Relaxed surfaces of Zr5Sn3O (P63/mcm)

Miller indices refer to the conventional cell with roughly a = 8.4 Å, c = 5.8 Å. A slab's termination, or an adsorbate's site, needn't be the most stable one. Unless it was free, the lattice is the bulk crystal's, which may come from another functional.

A (10-10) slab (4 O, 12 Sn and 20 Zr atoms), relaxed in RPBE:
36
Lattice="5.8143 0 0 0 8.5296 0 0 0 28.3343" pbc="T T F"
Sn 1.454 2.586 7.417
Sn 4.361 5.943 7.417
Zr 0 0 7.954
Zr 2.907 0 7.954
Zr 4.361 3.298 8.82
Zr 1.454 5.232 8.82
Sn 4.361 0.804 10.425
Sn 1.454 7.725 10.425
Zr 1.454 2.366 10.472
O 0 4.265 10.51
O 2.907 4.265 10.51
Zr 4.361 6.164 10.472
Zr 4.361 3.254 12.185
Zr 1.454 5.276 12.185
Zr 0 0 12.913
Zr 2.907 0 12.913
Sn 1.454 2.556 13.446
Sn 4.361 5.974 13.446
Sn 4.361 1.709 14.888
Sn 1.454 6.821 14.888
Zr 0 4.265 15.421
Zr 2.907 4.265 15.421
Zr 1.454 1.011 16.149
Zr 4.361 7.518 16.149
O 0 0 17.825
O 2.907 0 17.825
Zr 4.361 1.899 17.862
Sn 1.454 3.46 17.91
Sn 4.361 5.069 17.91
Zr 1.454 6.631 17.862
Zr 1.454 0.967 19.514
Zr 4.361 7.562 19.514
Zr 0 4.265 20.38
Zr 2.907 4.265 20.38
Sn 4.361 1.679 20.917
Sn 1.454 6.851 20.917

A (10-10) slab with H added as an adsorbate (1 H, 8 O, 24 Sn and 40 Zr atoms), relaxed in RPBE with the first 36 atoms held:
73
Lattice="5.8143 8.5296 0 -5.8143 8.5296 0 0 0 28.3343" pbc="T T F"
Sn 1.454 2.586 6.167
Sn -1.454 5.943 6.167
Sn 1.454 11.116 6.167
Sn -1.454 14.473 6.167
Zr 0 0 6.704
Zr -2.907 8.53 6.704
Zr 0 8.53 6.704
Zr 2.907 8.53 6.704
Zr -1.454 3.298 7.57
Zr 1.454 5.232 7.57
Zr -1.454 11.827 7.57
Zr 1.454 13.762 7.57
Zr 1.454 2.366 9.222
Zr -1.454 6.164 9.222
Sn -4.361 7.725 9.175
Sn 1.454 7.725 9.175
Sn -1.454 9.334 9.175
Sn 4.361 9.334 9.175
Zr 1.454 10.895 9.222
Zr -1.454 14.693 9.222
O -2.907 4.265 9.26
O 0 4.265 9.26
O 2.907 4.265 9.26
O 0 12.794 9.26
Zr -1.454 3.254 10.935
Zr 1.454 5.276 10.935
Zr -1.454 11.783 10.935
Zr 1.454 13.805 10.935
Zr 0 0 11.663
Zr -2.907 8.53 11.663
Zr 0 8.53 11.663
Zr 2.907 8.53 11.663
Sn 1.454 2.556 12.196
Sn -1.454 5.974 12.196
Sn 1.454 11.086 12.196
Sn -1.454 14.503 12.196
Sn -4.361 6.824 13.627
Sn 1.454 6.824 13.643
Sn -1.454 10.255 13.624
Sn 4.362 10.255 13.624
Zr -2.903 4.279 14.174
Zr 0.008 4.266 14.199
Zr 2.9 4.266 14.199
Zr -0.004 12.808 14.174
Zr -1.416 7.524 14.841
Zr 4.323 7.524 14.841
Zr 1.454 9.553 14.905
Zr -4.361 9.509 14.966
O -2.732 8.444 16.415
O 5.639 8.444 16.415
Zr 1.454 6.612 16.639
Zr -4.361 6.681 16.592
O 0.045 8.576 16.563
O 2.862 8.576 16.563
Zr -1.509 10.449 16.602
Zr 4.417 10.449 16.602
Sn 1.454 3.407 16.717
Sn -1.456 5.125 16.662
Sn 1.454 12.039 16.666
Sn -1.451 13.654 16.662
Zr -1.54 7.711 18.228
Zr 4.447 7.711 18.228
Zr 1.454 9.555 18.234
Zr -4.361 10.065 19.043
Zr -2.957 4.497 19.123
Zr 0.05 13.027 19.123
Zr 0.002 4.435 19.162
Zr 2.905 4.435 19.162
Sn -4.361 7.126 19.629
Sn -1.319 10.392 19.643
Sn 4.226 10.392 19.643
Sn 1.454 7.006 19.708
H 1.454 3.27 20.196

A (10-10) slab (8 O, 24 Sn and 40 Zr atoms), relaxed in RPBE with the first 36 atoms held:
72
Lattice="5.8143 8.5296 0 -5.8143 8.5296 0 0 0 28.3343" pbc="T T F"
Sn 1.454 2.586 6.167
Sn -1.454 5.943 6.167
Sn 1.454 11.116 6.167
Sn -1.454 14.473 6.167
Zr 0 0 6.704
Zr -2.907 8.53 6.704
Zr 0 8.53 6.704
Zr 2.907 8.53 6.704
Zr -1.454 3.298 7.57
Zr 1.454 5.232 7.57
Zr -1.454 11.827 7.57
Zr 1.454 13.762 7.57
Zr 1.454 2.366 9.222
Zr -1.454 6.164 9.222
Sn -4.361 7.725 9.175
Sn 1.454 7.725 9.175
Sn -1.454 9.334 9.175
Sn 4.361 9.334 9.175
Zr 1.454 10.895 9.222
Zr -1.454 14.693 9.222
O -2.907 4.265 9.26
O 0 4.265 9.26
O 2.907 4.265 9.26
O 0 12.794 9.26
Zr -1.454 3.254 10.935
Zr 1.454 5.276 10.935
Zr -1.454 11.783 10.935
Zr 1.454 13.805 10.935
Zr 0 0 11.663
Zr -2.907 8.53 11.663
Zr 0 8.53 11.663
Zr 2.907 8.53 11.663
Sn 1.454 2.556 12.196
Sn -1.454 5.974 12.196
Sn 1.454 11.086 12.196
Sn -1.454 14.503 12.196
Sn -4.361 6.822 13.624
Sn -1.453 10.254 13.626
Sn 4.36 10.254 13.626
Sn 1.454 6.828 13.655
Zr -2.901 4.28 14.176
Zr 0.008 4.266 14.191
Zr 2.9 4.266 14.191
Zr -0.006 12.81 14.176
Zr -1.431 7.523 14.839
Zr 4.338 7.523 14.839
Zr 1.454 9.553 14.919
Zr -4.361 9.51 14.956
O -2.751 8.435 16.418
O 5.659 8.435 16.418
Zr -4.361 6.658 16.589
O 0.036 8.595 16.592
O 2.871 8.595 16.592
Zr -1.495 10.453 16.607
Zr 4.402 10.453 16.607
Sn 1.454 3.42 16.711
Sn -1.441 5.121 16.661
Zr 1.454 6.637 16.658
Sn 1.454 12.039 16.658
Sn -1.467 13.651 16.661
Zr -1.527 7.715 18.219
Zr 4.434 7.715 18.219
Zr 1.454 9.596 18.274
Zr -4.361 9.967 18.901
Zr -2.944 4.447 19.114
Zr 0.037 12.977 19.114
Zr 0.018 4.456 19.165
Zr 2.89 4.456 19.165
Sn -4.361 7.071 19.635
Sn 1.454 7.035 19.735
Sn -1.405 10.385 19.668
Sn 4.312 10.385 19.668
